Relaxed surfaces of CoSbGa2Ni12 (P4/mmm)

Miller indices refer to the conventional cell with roughly a = 3.6 Å, c = 14.3 Å. A slab's termination, or an adsorbate's site, needn't be the most stable one. Unless it was free, the lattice is the bulk crystal's, which may come from another functional.

A (001) slab (4 Co, 8 Ga, 48 Ni and 4 Sb atoms), relaxed in r2SCAN:
64
Lattice="5.0526 0 0 0 5.0526 0 0 0 42.6933" pbc="T T F"
Sb 0 0 7.252
Ni 2.526 0 7.518
Ni 1.259 1.299 9.072
Ni 3.793 1.299 9.072
Ni 1.259 3.753 9.072
Ni 3.793 3.753 9.072
Ga 0 0 10.788
Ni 2.526 0 10.78
Ni 0 2.526 10.791
Ga 2.526 2.526 10.811
Ni 1.262 1.256 12.551
Ni 3.79 1.256 12.551
Ni 1.262 3.796 12.551
Ni 3.79 3.796 12.551
Co 0 0 14.247
Ni 0 2.526 14.241
Co 2.526 2.526 14.236
Ni 2.526 0 14.254
Ni 1.263 1.264 15.932
Ni 3.79 1.264 15.932
Ni 1.263 3.788 15.932
Ni 3.79 3.788 15.932
Ga 0 0 17.688
Ni 2.526 0 17.702
Ni 0 2.526 17.703
Ga 2.526 2.526 17.686
Ni 1.264 1.264 19.442
Ni 3.789 1.264 19.442
Ni 1.264 3.789 19.442
Ni 3.789 3.789 19.442
Sb 0 0 21.344
Ni 2.526 0 21.348
Ni 0 2.526 21.346
Sb 2.526 2.526 21.349
Ni 1.262 1.263 23.251
Ni 3.79 1.263 23.251
Ni 1.262 3.79 23.251
Ni 3.79 3.79 23.251
Ga 0 0 25.008
Ni 2.526 0 24.991
Ni 0 2.526 24.992
Ga 2.526 2.526 25.005
Ni 1.263 1.262 26.762
Ni 3.789 1.262 26.762
Ni 1.263 3.79 26.762
Ni 3.789 3.79 26.762
Ni 0 2.526 28.44
Co 2.526 2.526 28.447
Co 0 0 28.457
Ni 2.526 0 28.453
Ni 1.264 1.27 30.142
Ni 3.788 1.27 30.142
Ni 1.264 3.783 30.142
Ni 3.788 3.783 30.142
Ga 0 0 31.883
Ni 2.526 0 31.902
Ni 0 2.526 31.914
Ga 2.526 2.526 31.906
Ni 1.267 1.227 33.622
Ni 3.786 1.227 33.622
Ni 1.267 3.826 33.622
Ni 3.786 3.826 33.622
Ni 0 2.526 35.175
Sb 2.526 2.526 35.441

A (001) slab (2 Co, 4 Ga, 24 Ni and 2 Sb atoms, net moment 0.4 μB), relaxed in r2SCAN with the first 20 atoms held:
32
Lattice="3.5727 0 0 0 3.5727 0 0 0 40.7904" pbc="T T F"
Ni 1.786 0 12.555
Ni 0 1.786 12.555
Co 0 0 14.243
Ni 1.786 1.786 14.243
Ni 1.786 0 15.931
Ni 0 1.786 15.931
Ga 0 0 17.688
Ni 1.786 1.786 17.704
Ni 1.786 0 19.444
Ni 0 1.786 19.444
Sb 0 0 21.347
Ni 1.786 1.786 21.347
Ni 1.786 0 23.25
Ni 0 1.786 23.25
Ga 0 0 25.005
Ni 1.786 1.786 24.989
Ni 1.786 0 26.762
Ni 0 1.786 26.762
Co 0 0 28.45
Ni 1.786 1.786 28.45
Sb 0 0 6.976
Ni 1.786 1.786 7.35
Ni 1.786 0 9.054
Ni 0 1.786 9.054
Ga 0 0 10.78
Ni 1.786 1.786 10.801
Ni 1.786 0 30.146
Ni 0 1.786 30.146
Ga 0 0 31.905
Ni 1.786 1.786 31.921
Ni 1.786 0 33.579
Ni 0 1.786 33.579

A (100) slab (6 Co, 12 Ga, 72 Ni and 6 Sb atoms), relaxed in r2SCAN with the first 32 atoms held:
96
Lattice="3.5727 0 0 0 28.4133 0 0 0 23.2118" pbc="T T F"
Ni 1.786 0 10.713
Ni 0 1.688 10.713
Ni 1.786 3.461 10.713
Ni 0 5.2 10.713
Ni 1.786 7.103 10.713
Ni 0 9.006 10.713
Ni 1.786 10.746 10.713
Ni 0 12.519 10.713
Ni 1.786 14.207 10.713
Ni 0 15.895 10.713
Ni 1.786 17.668 10.713
Ni 0 19.407 10.713
Ni 1.786 21.31 10.713
Ni 0 23.213 10.713
Ni 1.786 24.952 10.713
Ni 0 26.725 10.713
Co 0 0 12.499
Ni 1.786 1.688 12.499
Ga 0 3.445 12.499
Ni 1.786 5.2 12.499
Sb 0 7.103 12.499
Ni 1.786 9.006 12.499
Ga 0 10.762 12.499
Ni 1.786 12.519 12.499
Co 0 14.207 12.499
Ni 1.786 15.895 12.499
Ga 0 17.652 12.499
Ni 1.786 19.407 12.499
Sb 0 21.31 12.499
Ni 1.786 23.213 12.499
Ga 0 24.968 12.499
Ni 1.786 26.725 12.499
Ni 1.786 7.103 7.116
Ni 1.786 21.31 7.116
Ni 0 5.137 7.194
Ni 0 9.07 7.194
Ni 0 19.343 7.194
Ni 0 23.277 7.194
Ni 1.786 0 7.27
Ni 0 1.731 7.284
Ni 1.786 3.436 7.257
Ni 1.786 10.771 7.257
Ni 0 12.475 7.284
Ni 1.786 14.207 7.27
Ni 0 15.938 7.284
Ni 1.786 17.643 7.257
Ni 1.786 24.977 7.257
Ni 0 26.682 7.284
Sb 0 7.103 8.818
Sb 0 21.31 8.818
Co 0 0 8.881
Ni 1.786 5.198 8.915
Ni 1.786 9.008 8.915
Co 0 14.207 8.881
Ni 1.786 19.405 8.915
Ni 1.786 23.215 8.915
Ni 1.786 1.687 8.962
Ga 0 3.465 8.972
Ga 0 10.741 8.972
Ni 1.786 12.52 8.962
Ni 1.786 15.893 8.962
Ga 0 17.672 8.972
Ga 0 24.948 8.972
Ni 1.786 26.726 8.962
Ni 1.786 0 14.248
Ni 1.786 14.207 14.248
Ni 0 1.698 14.254
Ni 1.786 3.484 14.25
Ni 0 5.244 14.307
Ni 0 8.963 14.307
Ni 1.786 10.723 14.25
Ni 0 12.509 14.254
Ni 0 15.905 14.254
Ni 1.786 17.69 14.25
Ni 0 19.451 14.307
Ni 0 23.169 14.307
Ni 1.786 24.93 14.25
Ni 0 26.715 14.254
Ni 1.786 7.103 14.41
Ni 1.786 21.31 14.41
Ni 1.786 1.723 15.932
Ni 1.786 12.484 15.932
Ni 1.786 15.929 15.932
Ni 1.786 26.69 15.932
Co 0 0 15.988
Ga 0 3.422 16.049
Ni 1.786 5.161 16.006
Ni 1.786 9.046 16.006
Ga 0 10.784 16.049
Co 0 14.207 15.988
Ga 0 17.629 16.049
Ni 1.786 19.367 16.006
Ni 1.786 23.253 16.006
Ga 0 24.991 16.049
Sb 0 7.103 16.352
Sb 0 21.31 16.352
